Relaxed structures: amorphous Al74La19Zr7 oxynitride with 38% N

A learned potential made each cell by melting and quenching, and DFT then relaxed it at 0 K.

A cell of the glass, with its volume free (Al33La9N22O36Zr3), relaxed in r2SCAN+rVV10:
103
Lattice="10.9089 0 0 0 10.9089 0 0 0 10.9089" pbc="T T T"
O 8.049 9.324 0.004
O 2.07 2.744 0.106
O 7.128 6.753 0.099
N 0.82 8.53 0.231
N 6.054 4.117 0.343
Al 7.691 5.06 0.279
La 4.061 1.588 0.423
N 3.955 8.682 0.497
N 9.212 2.358 0.715
O 2.34 0.111 1.197
La 0.461 1.897 1.462
Al 2.234 5.296 1.731
Al 8.002 9.665 1.702
O 9.639 10.397 1.684
O 0.577 4.565 1.835
O 8.323 5.417 1.903
Al 5.215 4.483 2.011
Al 0.729 8.003 1.956
La 7.659 2.066 2.224
N 5.118 6.431 2.242
Al 6.996 6.72 2.231
Al 3.863 7.981 2.208
O 3.49 4.162 2.361
N 2.191 7.018 2.513
O 6.845 10.7 2.47
Al 10.002 5.212 2.567
O 7.893 8.168 2.6
O 4.689 1.526 2.674
O 10.334 7.022 2.802
O 0.896 9.546 2.897
Al 2.375 10.555 2.884
O 6.426 3.869 3.218
Al 5.299 0.018 3.319
N 3.931 9.624 3.367
Al 10.35 10.507 3.366
O 1.771 1.132 3.566
O 9.857 1.338 3.616
Al 9.111 7.866 3.914
N 9.482 4.246 4.125
O 6.846 6.302 4.073
Al 5.03 6.163 4.242
Al 7.588 4.679 4.363
Al 1.95 7.163 4.351
La 3.191 2.707 4.498
N 9.495 9.506 4.554
O 5.861 0.517 4.914
Al 10.114 2.558 4.905
N 3.699 7.16 4.892
Al 3.599 8.96 5.099
O 4.564 4.729 5.29
O 1.793 8.757 5.338
O 0.986 6.089 5.392
Al 10.201 5.419 5.509
N 9.151 6.897 5.45
O 0.8 2.958 5.592
La 7.999 10.847 5.756
N 7.332 4.617 6.173
N 9.124 1.979 6.393
Al 5.032 0.492 6.498
Al 7.678 6.705 6.519
O 5.814 6.838 6.6
La 10.632 8.548 6.576
N 4.384 9.64 6.579
N 3.695 1.73 6.678
Al 5.665 5.002 6.669
O 7.53 8.634 7.042
La 2.925 6.322 7.082
O 10.907 10.815 7.116
Al 8.346 3.469 7.165
N 9.976 4.651 7.167
Al 0.498 3.481 7.267
Al 5.713 8.561 7.26
O 6.437 0.415 7.539
La 2.268 10.726 7.731
Al 10.011 1.191 7.897
Al 3.779 3.118 7.913
N 2.155 4.054 7.964
N 4.89 4.705 8.259
O 8.081 6.346 8.276
O 1.798 8.011 8.286
Al 9.614 5.579 8.692
N 10.732 2.64 8.869
N 7.54 2.815 8.86
O 8.854 0.372 9.028
N 9.881 8.387 9.045
Al 7.101 0.943 9.058
N 5.676 8.395 9.08
O 4.621 2.385 9.289
Al 5.911 3.599 9.419
O 0.285 5.926 9.418
Zr 7.738 8.074 9.354
Al 0.618 7.64 9.568
O 3.481 10.539 9.677
Zr 1.38 4.154 9.831
Al 9.15 2.902 9.911
O 0.902 10.814 9.866
O 9.031 4.708 10.132
Al 4.987 9.702 10.166
O 6.07 0.257 10.369
La 4.713 6.547 10.411
Zr 10.089 9.957 10.382
O 2.604 5.475 10.895
Al 2.286 9.749 10.856

A cell of the glass, with its volume free (Al34La8N22O36Zr3), relaxed in r2SCAN+rVV10:
103
Lattice="10.867 0 0 0 10.867 0 0 0 10.867" pbc="T T T"
Al 3.055 1.314 0.029
O 7.758 3.092 0.041
Al 8.541 1.48 0.093
O 7.958 5.989 0.1
N 7.326 0.1 0.246
N 1.204 1.286 0.226
Al 0.321 5.83 0.401
O 10.305 4.241 0.54
Al 4.226 9.091 0.543
O 2.68 7.995 0.728
O 4.666 1.496 0.909
Al 2.581 4.211 0.984
Al 0.156 2.576 1.143
O 5.185 7.661 1.189
Al 5.935 0.281 1.368
O 5.717 4.122 1.365
Al 5.058 5.856 1.425
O 10.518 9.181 1.528
N 9.608 1.48 1.707
La 8.029 4.982 1.975
O 4.759 9.97 1.958
N 3.356 5.519 2.115
Al 5.228 2.647 2.2
N 1.345 3.453 2.235
N 0.522 6.391 2.183
Al 2.316 7.052 2.302
Al 10.338 10.697 2.431
Al 10.379 7.851 2.702
N 6.423 1.372 2.835
Al 8.252 1.243 2.924
N 6.026 6.158 3.057
O 8.717 7.465 3.188
O 1.058 10.681 3.228
O 3.996 3.045 3.331
Al 0.652 4.806 3.32
Zr 5.002 8.118 3.253
N 8.899 10.483 3.634
Al 3.473 4.673 3.761
N 2.896 8.073 3.752
La 2.034 1.8 3.946
Al 8.015 8.919 3.941
O 9.864 4.547 4.115
Al 5.753 0.313 4.215
N 6.269 9.42 4.152
O 0.128 8.227 4.346
Al 1.564 9.312 4.304
O 8.559 2.012 4.48
O 4.106 0.504 4.702
N 1.91 4.891 4.729
Al 5.935 5.814 4.812
Al 8.611 0.386 5.31
Al 9.508 3.172 5.296
O 4.496 4.842 5.275
O 5.258 7.362 5.355
O 0.285 2.593 5.476
La 9.478 6.523 5.533
O 7.326 5.203 5.649
O 8.226 8.607 5.73
O 6.794 0.438 5.788
N 1.868 10.103 5.948
Al 3.282 0.389 6.286
O 2.909 2.263 6.287
La 2.956 7.031 6.254
Zr 6.068 9.078 6.441
Al 4.12 3.564 6.522
Zr 1.206 4.059 6.557
N 9.515 0.041 6.847
N 8.782 3.151 7.012
Al 7.139 4.012 6.959
N 5.653 2.942 7.137
N 0.484 5.903 7.142
Al 0.463 10.379 7.087
Al 5.919 1.169 7.203
Al 8.916 9.048 7.392
N 4.622 10.706 7.454
O 3.092 4.594 7.629
O 4.78 8.046 7.651
O 8.93 7.11 7.822
Al 8.841 1.458 7.915
O 10.724 8.857 7.933
N 7.297 9.225 8.168
Al 10.635 7.098 8.341
O 1.185 0.29 8.473
O 7.108 1.065 8.512
O 7.018 4.898 8.505
O 0.953 3.231 8.582
Al 4.042 9.385 8.704
O 2.718 8.093 9.023
Al 2.349 4.114 9.24
La 9.207 4.289 9.326
Al 0.582 1.653 9.381
La 6.717 7.105 9.413
N 9.647 1.704 9.514
Al 6.802 10.38 9.491
La 5.664 3.44 9.878
O 5.356 9.286 9.974
O 10.656 7.03 10.085
Al 3.062 6.778 10.223
O 4.658 5.913 10.334
N 3.297 3.104 10.408
La 0.956 9.515 10.354
O 3.25 10.403 10.375
N 1.906 5.391 10.477

A cell of the glass, with its volume free (Al33La9N22O36Zr3), relaxed in r2SCAN+rVV10:
103
Lattice="10.9031 0 0 0 10.9031 0 0 0 10.9031" pbc="T T T"
Al 5.628 7.665 0.038
Al 8.366 10.811 0.033
N 7.051 1.235 0.078
N 4.656 3.27 0.085
O 10.129 0.367 0.162
Al 6.603 3.021 0.226
N 1.721 9.496 0.195
O 10.415 5.471 0.273
N 4.178 0.564 0.926
Al 2.5 10.799 1.246
N 1.799 6.741 1.386
O 4.619 5.439 1.51
Al 9.248 8.581 1.634
O 1.442 1.261 1.719
O 7.264 3.817 1.655
O 5.557 8.033 1.732
O 8.666 6.859 1.808
Al 1.443 8.509 1.842
N 8.235 10.074 1.766
Al 4.281 3.701 1.889
Al 3.157 6.037 2.376
La 10.248 0.47 2.633
La 10.724 5.912 2.561
La 6.673 6.088 2.601
Al 4.648 0.909 2.748
O 2.733 4.283 2.661
N 10.724 8.723 2.707
N 2.78 9.528 2.678
Al 4.488 8.821 2.875
O 10.45 3.094 2.978
N 5.186 2.646 3.1
Al 6.999 2.828 3.12
Al 7.304 10.491 3.244
N 5.483 10.324 3.432
O 3.923 7.146 3.632
N 8.061 1.427 3.794
O 3.412 1.035 4.071
La 1.645 2.606 4.07
O 7.417 4.222 4.282
Al 2.639 10.369 4.325
O 1.378 6.882 4.573
O 0.981 10.886 4.605
Zr 9.369 3.358 4.689
O 10.049 5.334 4.713
O 7.054 6.879 4.936
N 7.615 9.749 4.929
Al 2.957 7.553 5.129
La 10.534 8.941 5.167
Al 5.649 10.064 5.374
Al 0.731 5.511 5.537
N 3.731 9.379 5.509
Al 8.019 0.637 5.569
O 2.159 4.439 5.627
La 4.571 2.533 5.701
Al 6.996 5.286 5.657
N 0.044 2.957 5.843
O 5.351 4.755 5.902
Al 7.479 8.249 6.008
O 6.137 0.788 6.141
O 8.349 2.387 6.442
N 9.589 0.13 6.552
O 2.556 1.984 6.677
O 1.262 8.653 6.721
N 3.333 6.922 6.866
Al 10.034 1.853 6.969
O 7.928 5.318 7.118
N 8.996 8.098 7.075
N 5.988 8.826 7.063
Al 4.411 5.492 7.168
Al 4.163 8.573 7.185
N 0.345 5.779 7.291
Zr 1.557 3.636 7.542
Al 9.44 6.335 7.559
Al 1.548 7.164 7.62
La 1.862 10.887 7.751
Al 9.389 9.783 7.915
O 3.607 4.13 7.981
La 7.09 1.68 8.431
O 10.889 2.409 8.43
O 5.499 5.721 8.554
O 3.369 9.258 8.606
Al 6.719 9.286 8.648
O 0.024 10.009 8.743
Al 7.214 5.404 8.977
N 8.048 10.402 9.057
O 4.967 0.895 9.222
O 8.889 6.002 9.184
O 1.511 7.278 9.391
O 7.177 3.735 9.606
O 2.227 1.566 9.726
N 1.952 4.518 9.986
Zr 3.925 4.979 9.986
Al 2.753 8.385 10.017
O 5.84 9.266 10.192
Al 3.839 1.743 10.328
O 4.031 7.172 10.37
Al 10.889 9.67 10.436
Al 1.113 6.035 10.636
O 6.984 6.562 10.623
Al 5.606 0.081 10.749
La 0.484 2.654 10.767
Al 8.992 6.691 10.786
N 9.686 8.378 10.782

A cell of the glass, with its volume free (Al32La8N22O35Zr4), relaxed in r2SCAN+rVV10:
101
Lattice="10.884 0 0 0 10.884 0 0 0 10.884" pbc="T T T"
O 1.923 9.919 0.083
O 8.602 7.798 0.237
N 5.941 1.715 0.345
O 3.398 7.679 0.486
O 6.293 6.926 0.77
O 4.287 5.262 0.919
O 8.201 10.734 1.239
N 10.336 2.099 1.334
Al 2.271 8.692 1.277
Al 4.667 6.992 1.421
O 0.753 7.636 1.433
O 3.711 2.549 1.679
N 9.774 5.322 1.681
La 6.701 4.645 1.756
Al 5.081 1.409 1.937
La 1.797 0.903 1.976
O 10.707 10.198 2.048
Al 9.509 0.649 2.099
Al 3.483 4.258 2.113
Al 0.512 5.987 2.22
Al 9.793 3.586 2.31
N 1.733 4.627 2.254
La 7.51 8.481 2.431
O 4.188 10.862 2.451
O 8.117 3.386 2.975
Al 0.353 8.65 3.021
N 2.088 9.279 3.022
N 4.989 7.834 3.068
O 6.079 1.578 3.377
O 4.644 4.603 3.465
O 7.271 6.217 3.739
O 9.653 8.593 3.79
N 9.151 0.966 3.908
Al 1.333 3.794 3.879
O 0.666 6.848 3.863
Zr 3.884 9.427 3.911
Al 7.672 2.048 3.983
O 10.423 3.811 4.016
N 1.391 1.937 4.148
O 7.503 9.704 4.421
Al 9.205 10.116 4.649
Zr 5.552 6.536 4.773
La 9.278 5.841 5.023
Al 5.425 1.388 5.072
Al 4.026 4.026 5.069
N 2.314 4.773 5.142
Al 1.966 6.612 5.07
Zr 10.53 1.87 5.389
O 3.424 7.624 5.384
N 4 2.305 5.526
N 5.141 10.535 5.548
Al 2.447 1.486 5.576
O 6.88 2.376 5.59
Al 6.541 9.462 5.829
O 2.596 10.507 5.786
N 10.237 10.546 6.081
N 5.241 4.89 6.164
N 6.508 7.639 6.232
O 10.849 4.07 6.538
Al 6.586 3.707 6.825
Al 1.039 10.474 6.76
Al 1.544 4.847 6.852
N 1.364 6.727 6.868
O 9.484 7.171 6.881
N 1.186 1.476 6.968
O 9.166 1.988 7.036
O 8.178 4.492 7.036
Al 4.02 10.428 6.999
O 7.525 9.845 7.232
Al 2.887 7.779 7.327
Al 8.121 8.12 7.53
O 4.349 8.834 7.612
Al 9.567 3.584 7.653
Al 4.364 4.667 7.842
Al 5.46 7.448 7.809
Al 0.087 7.777 7.854
Zr 9.01 0.182 7.974
N 1.483 9.241 8.086
N 2.564 4.014 8.235
N 4.014 6.444 8.348
Al 1.254 2.632 8.436
O 3.616 0.318 8.53
N 5.685 3.393 8.483
O 9.466 8.954 8.506
O 6.982 7.416 8.785
N 10.516 3.416 9.217
O 7.61 1.13 9.322
Al 2.086 10.653 9.343
O 0.263 6.961 9.487
O 10.122 0.417 9.648
La 3.932 2.244 9.835
Al 6.834 2.696 9.81
N 1.636 1.559 9.973
La 2.375 5.976 9.999
La 9.375 5.511 10.3
Al 10.692 1.973 10.414
Al 6.992 7.986 10.429
O 7.635 4.02 10.626
La 10.371 9.166 10.662
O 6.372 9.556 10.658
Al 7.035 0.262 10.842

A cell of the glass, with its volume free (Al34La8N22O36Zr3), relaxed in r2SCAN+rVV10:
103
Lattice="10.8453 0 0 0 10.8453 0 0 0 10.8453" pbc="T T T"
N 1.473 2.98 0.085
Al 10.617 7.337 0.278
N 1.375 0.097 0.442
O 9.671 1.743 0.428
O 6.743 0.612 0.64
N 4.258 10.064 0.587
Al 1.108 4.657 0.716
O 5.078 5.871 0.67
O 6.741 8.624 0.729
Al 6.134 2.288 0.807
Al 9.088 3.314 1.029
O 1.489 8.007 1.237
N 4.405 2.924 1.275
La 8.884 10.596 1.35
O 7.54 6.141 1.453
O 10.41 4.273 1.671
Al 4.184 4.737 1.728
Al 5.988 7.203 1.675
Al 1.333 9.724 1.779
N 2.413 5.219 1.936
O 7.584 2.843 1.979
O 9.894 7.16 1.984
O 4.122 7.697 2.193
La 2.533 1.67 2.345
Al 4.151 9.49 2.27
Al 2.475 6.995 2.422
O 10.655 9.641 2.672
Al 8.357 6.853 2.954
N 2.609 10.147 3.043
O 5.213 4.943 3.17
Al 10.738 8.024 3.328
O 9.3 0.975 3.352
N 6.606 7.394 3.487
O 5.218 9.944 3.64
Al 7.982 2.373 3.732
La 0.385 4.703 3.843
O 1.332 7.1 3.795
N 1.256 2.503 4.21
Al 4.71 3.65 4.249
O 8.298 5.523 4.235
N 4.158 1.879 4.349
Al 6.493 5.59 4.316
O 9.364 3.207 4.443
Al 5.463 0.595 4.591
O 7.105 1.076 4.586
Al 10.433 1.811 4.56
N 9.476 7.819 4.582
O 6.418 3.604 4.852
O 3.378 4.617 5.055
Zr 3.06 9.993 5.083
Zr 5.708 8.315 5.159
La 8.872 10.065 5.16
N 3.625 8.005 5.419
O 1.109 9.559 5.377
Al 9.136 6.357 5.601
Zr 2.678 2.505 5.738
Al 3.919 6.159 5.989
N 5.797 6.22 5.979
N 10.245 0.878 6.106
O 10.657 5.559 6.121
O 5.113 10.45 6.061
La 1.223 7.492 6.389
Al 6.163 3.072 6.544
O 7.112 9.054 6.492
N 2.359 0.681 6.655
Al 0.722 10.634 6.753
N 4.438 3.268 7.179
O 8.44 6.587 7.188
O 7.275 4.087 7.45
Al 6.496 10.578 7.432
O 6.29 1.524 7.495
Al 6.852 5.826 7.482
N 2.831 6.123 7.495
O 1.757 3.28 7.684
Al 9.628 1.171 7.812
O 0.04 9.208 7.767
O 8.36 10.785 7.823
Al 3.207 4.402 7.978
Al 2.031 1.561 8.27
O 9.261 2.744 8.439
La 10.633 4.79 8.506
Al 4.991 2.152 8.613
La 8.301 8.506 8.727
N 0.395 0.798 8.813
Al 7.729 3.35 9.037
O 6.173 9.867 9.037
N 6.592 6.047 9.278
O 2.295 9.291 9.318
N 3.481 1.416 9.436
Al 0.595 9.838 9.438
N 3.654 4.541 9.719
N 6.144 3.023 9.905
Al 5.419 4.845 10.023
O 9.249 6.805 10.035
La 3.017 6.981 9.97
N 0.855 5.999 10.281
Al 3.011 10.626 10.322
O 8.567 4.229 10.414
O 10.211 9.084 10.505
Al 0.452 1.531 10.594
Al 3.266 2.964 10.553
Al 7.893 5.906 10.602
Al 5.921 10.001 10.792

A cell of the glass, with its volume free (Al33La9N22O36Zr3), relaxed in r2SCAN+rVV10:
103
Lattice="10.9836 0 0 0 10.9836 0 0 0 10.9836" pbc="T T T"
N 2.891 0.652 0.077
O 7.326 2.861 0.089
Al 0.243 3.859 0.132
Al 1.95 7.797 0.169
La 6.993 9.013 0.295
N 4.532 3.649 0.43
O 4.443 8.749 0.492
Al 1.646 10.38 0.728
Al 3.202 2.32 0.855
O 0.021 10.896 0.873
O 10.082 2.799 0.967
O 0.01 5.404 1.072
O 5.371 6.179 1.324
Al 9.597 10.021 1.273
N 1.833 8.812 1.8
O 8.177 10.78 1.943
La 7.487 3.79 2.062
O 9.776 8.564 2.265
O 7.903 6.135 2.355
Zr 4.12 4.495 2.47
N 3.088 2.671 2.632
O 2.439 5.511 2.611
Al 10.246 2.365 2.682
Al 0.711 5.358 2.717
Al 6.248 6.731 2.734
O 6.409 8.499 2.686
La 4.155 9.689 2.844
Al 0.508 8.435 2.98
Al 9.045 7.159 3.176
O 0.46 1.195 3.309
N 8.592 2.103 3.447
Al 7.625 0.499 3.494
N 0.157 3.819 3.497
O 10.835 6.746 3.487
Al 1.624 2.512 3.621
O 5.625 3.315 3.631
O 5.826 0.402 3.67
O 5.257 5.877 3.949
O 0.534 9.161 4.56
N 8.151 7.37 4.799
N 4.582 8.511 4.763
Zr 6.74 8.933 4.798
Al 5.156 1.668 4.884
O 7.76 4.559 4.995
Al 8.308 2.85 5.095
N 8.067 10.499 5.065
La 10.517 0.178 5.276
Al 5.954 4.018 5.329
O 3.73 0.622 5.439
Al 0.151 3.837 5.38
N 1.679 2.799 5.468
O 2.932 5.783 5.519
Al 4.44 6.744 5.487
Al 2.91 4.108 5.741
N 6.776 2.263 5.861
O 9.791 2.879 6.039
N 4.398 3.189 6.02
Al 7.621 6.047 5.993
La 10.432 7.495 6.029
Al 2.434 1.421 6.42
O 5.896 5.611 6.415
La 3.041 9.428 6.518
N 0.199 5.193 6.614
O 1.303 0.104 6.722
O 6.723 8.819 6.91
Al 7.982 10.128 6.974
O 9.641 9.536 7.112
N 4.168 7.302 7.354
O 1.144 8.244 7.424
Al 7.133 2.006 7.633
N 8.498 6.074 7.628
Zr 9.677 4.415 7.823
Al 4.237 2.948 7.874
O 2.786 1.897 8.114
Al 5.39 8.484 8.113
Al 5.109 5.808 8.167
La 2.008 6.273 8.153
N 7.51 0.292 8.265
O 8.485 2.878 8.389
N 3.745 4.578 8.526
N 4.511 10.056 8.51
N 5.615 2.175 8.754
Al 5.8 0.331 8.987
La 0.033 9.706 8.97
O 6.393 4.864 9.22
Al 7.498 6.271 9.249
O 0.224 1.11 9.329
N 5.965 7.36 9.485
Al 1.85 1.677 9.647
O 10.524 4.758 9.687
Al 5.93 3.379 10.132
La 8.942 1.358 10.192
O 2.176 9.366 10.22
Al 3.246 4.548 10.338
O 0.382 7.515 10.276
Al 3.948 10.142 10.314
N 2.998 6.388 10.574
O 8.562 6.687 10.562
O 9.038 9.806 10.571
N 1.896 3.257 10.677
Al 10.227 6.282 10.687
O 5.729 10.846 10.706
Al 4.673 7.046 10.909
